Relaxed structures: Fm-3m NaCl(110) on F-43m Li2AgSb(110)

3 cells of NaCl(110) on 2 of Li2AgSb(110), with [1-1-2] along [001]; the film is strained by −3.2% and −3.2% in the plane and +2.7% along its normal. The learned potential PET-MAD placed the film on the substrate, for up to three pairs of terminations. DFT then relaxed up to 6 Å on each side of the interface, with the rest of the substrate held and the rest of the film rigid, and the same atoms of each slab alone.

The interface (20 Ag, 30 Cl, 40 Li, 30 Na and 20 Sb atoms), relaxed in r2SCAN+rVV10:
140
Lattice="0 6.583 0 -9.3098 0 0 0 0 56" pbc="T T F"
Sb -9.309 4.939 6.909
Sb -4.654 4.939 6.909
Li -6.981 3.525 7.006
Li -2.326 3.525 7.006
Li -9.307 1.508 7.241
Li -4.652 1.508 7.241
Ag -6.98 6.361 7.34
Ag -2.325 6.361 7.34
Sb -6.984 1.697 9.328
Sb -2.329 1.697 9.328
Ag -4.655 3.368 9.336
Ag 0 3.368 9.336
Li -9.306 6.456 9.359
Li -4.651 6.456 9.359
Li -6.982 4.828 9.497
Li -2.327 4.828 9.497
Ag -6.982 0 11.697
Ag -2.327 0 11.697
Li -4.655 1.646 11.697
Li 0 1.646 11.697
Li -6.982 3.292 11.697
Li -2.327 3.292 11.697
Sb -4.655 4.937 11.697
Sb 0 4.937 11.697
Li -4.655 0 14.024
Li 0 0 14.024
Sb -6.982 1.646 14.024
Sb -2.327 1.646 14.024
Ag -4.655 3.292 14.024
Ag 0 3.292 14.024
Li -6.982 4.937 14.024
Li -2.327 4.937 14.024
Ag -6.982 0 16.352
Ag -2.327 0 16.352
Li -4.655 1.646 16.352
Li 0 1.646 16.352
Li -6.982 3.292 16.352
Li -2.327 3.292 16.352
Sb -4.655 4.937 16.352
Sb 0 4.937 16.352
Li -4.655 0 18.679
Li 0 0 18.679
Sb -6.982 1.646 18.679
Sb -2.327 1.646 18.679
Ag -4.655 3.292 18.679
Ag 0 3.292 18.679
Li -6.982 4.937 18.679
Li -2.327 4.937 18.679
Ag -6.982 0 21.006
Ag -2.327 0 21.006
Li -4.655 1.646 21.006
Li 0 1.646 21.006
Li -6.982 3.292 21.006
Li -2.327 3.292 21.006
Sb -4.655 4.937 21.006
Sb 0 4.937 21.006
Li -4.655 0 23.334
Li 0 0 23.334
Sb -6.982 1.646 23.334
Sb -2.327 1.646 23.334
Ag -4.655 3.292 23.334
Ag 0 3.292 23.334
Li -6.982 4.937 23.334
Li -2.327 4.937 23.334
Li -4.673 1.528 25.533
Li -7.054 3.232 25.569
Ag -6.951 6.57 25.618
Ag -2.386 6.561 25.632
Li -2.285 3.21 25.738
Sb -4.653 4.939 25.731
Sb -0.02 5.003 25.685
Li -0.028 1.31 25.786
Ag -4.518 3.008 27.705
Ag -0.045 3.147 27.661
Li -7.022 4.838 27.742
Sb -6.938 1.79 27.951
Li -4.775 0.037 28.147
Sb -2.266 1.421 28.062
Li -2.333 4.572 28.347
Li -9.104 0.85 29.05
Cl -5.794 5.752 30.571
Na -4.317 1.647 30.741
Na -7.431 3.536 30.811
Cl -2.721 3.892 30.852
Cl -9.025 1.429 31.236
Na -1.358 6.023 31.197
Na -4.382 4.821 32.796
Na -7.31 0.309 32.87
Cl -5.87 2.586 32.86
Na -1.317 2.669 32.947
Cl -8.954 4.768 32.897
Cl -2.923 0.497 32.979
Na -7.455 3.669 34.914
Cl -2.828 3.735 34.94
Cl -5.896 5.867 34.936
Na -1.25 5.908 34.922
Cl -9.001 1.492 34.951
Na -4.39 1.533 34.97
Na -7.465 0.409 36.959
Cl -2.81 0.409 36.959
Cl -5.914 2.603 36.959
Na -1.259 2.603 36.959
Cl -9.017 4.798 36.959
Na -4.362 4.798 36.959
Cl -9.017 1.506 38.975
Na -4.362 1.506 38.975
Na -7.465 3.7 38.975
Cl -2.81 3.7 38.975
Cl -5.914 5.895 38.975
Na -1.259 5.895 38.975
Na -7.465 0.409 40.992
Cl -2.81 0.409 40.992
Cl -5.914 2.603 40.992
Na -1.259 2.603 40.992
Cl -9.017 4.798 40.992
Na -4.362 4.798 40.992
Cl -9.017 1.506 43.008
Na -4.362 1.506 43.008
Na -7.465 3.7 43.008
Cl -2.81 3.7 43.008
Cl -5.914 5.895 43.008
Na -1.259 5.895 43.008
Na -7.468 0.411 44.989
Cl -2.81 0.408 45.044
Cl -5.913 2.603 45.044
Na -1.262 2.605 44.989
Cl -9.016 4.797 45.044
Na -4.365 4.799 44.989
Cl -9.02 1.508 47.001
Cl -2.813 3.702 47.001
Cl -5.916 5.897 47.001
Na -4.362 1.505 47.111
Na -7.465 3.7 47.111
Na -1.258 5.894 47.111
Na -7.471 0.41 48.885
Na -1.264 2.605 48.885
Na -4.367 4.799 48.885
Cl -2.811 0.408 49.097
Cl -5.914 2.602 49.097
Cl -9.018 4.796 49.097

The strained slab of Fm-3m NaCl(110) alone (30 Cl and 30 Na atoms), relaxed in r2SCAN+rVV10:
60
Lattice="0 6.583 0 -9.3098 0 0 0 0 32" pbc="T T F"
Cl -9.027 1.464 6.887
Cl -2.821 3.659 6.887
Cl -5.924 5.853 6.887
Na -4.375 1.466 7.097
Na -7.479 3.66 7.097
Na -1.272 5.855 7.097
Na -7.475 0.369 8.872
Na -1.269 2.563 8.872
Na -4.372 4.757 8.872
Cl -2.822 0.369 8.982
Cl -5.925 2.564 8.982
Cl -9.028 4.758 8.982
Cl -9.025 1.465 10.941
Cl -2.819 3.66 10.941
Cl -5.922 5.854 10.941
Na -4.372 1.467 10.992
Na -7.476 3.661 10.992
Na -1.269 5.856 10.992
Na -7.473 0.369 12.975
Cl -2.818 0.369 12.975
Cl -5.921 2.563 12.975
Na -1.267 2.563 12.975
Cl -9.025 4.757 12.975
Na -4.37 4.757 12.975
Cl -9.025 1.466 14.991
Na -4.37 1.466 14.991
Na -7.473 3.66 14.991
Cl -2.818 3.66 14.991
Cl -5.921 5.855 14.991
Na -1.267 5.855 14.991
Na -7.473 0.369 17.008
Cl -2.818 0.369 17.008
Cl -5.921 2.563 17.008
Na -1.267 2.563 17.008
Cl -9.025 4.757 17.008
Na -4.37 4.757 17.008
Cl -9.025 1.466 19.024
Na -4.37 1.466 19.024
Na -7.473 3.66 19.024
Cl -2.818 3.66 19.024
Cl -5.921 5.855 19.024
Na -1.267 5.855 19.024
Na -7.476 0.37 21.005
Na -1.27 2.565 21.005
Na -4.373 4.759 21.005
Cl -2.817 0.368 21.06
Cl -5.921 2.562 21.06
Cl -9.024 4.757 21.06
Cl -9.027 1.468 23.017
Cl -2.821 3.662 23.017
Cl -5.924 5.856 23.017
Na -4.37 1.465 23.127
Na -7.473 3.659 23.127
Na -1.266 5.854 23.127
Na -7.478 0.37 24.901
Na -1.272 2.564 24.901
Na -4.375 4.759 24.901
Cl -2.819 0.368 25.113
Cl -5.922 2.562 25.113
Cl -9.025 4.756 25.113
